Relaxed structures: CuSn with Ag on 1 of 10 Cu sites and Sb on 2 of 10 Sn sites

The cell and atoms relaxed within their starting symmetry. The learned potential PET-MAD chose the sites of any additives.

The crystal (AgCu9Sb2Sn8), relaxed in r2SCAN:
20
Lattice="6.5836 -0.0047 0.0025 -0.0052 7.2341 0.0092 -0.0565 -3.6068 8.0625" pbc="T T T"
Cu 6.582 0.014 0.019
Cu 3.306 3.622 0.076
Sn 4.258 6.027 0.778
Sn 0.987 4.856 0.893
Cu 1.967 0.015 1.621
Cu 5.251 3.627 1.653
Sb 6.241 1.218 2.397
Sn 2.923 2.407 2.435
Cu 3.929 0.012 3.2
Cu 0.61 3.595 3.246
Sn 1.629 -1.25 3.944
Sb 4.888 4.829 4.043
Cu 5.869 -0.01 4.757
Cu 2.595 3.609 4.841
Sn 3.677 1.236 5.651
Sn 0.267 2.488 5.664
Ag 1.272 -0.018 6.445
Cu 4.57 3.636 6.441
Sn 2.308 -2.492 7.296
Sn 5.441 -1.209 7.277
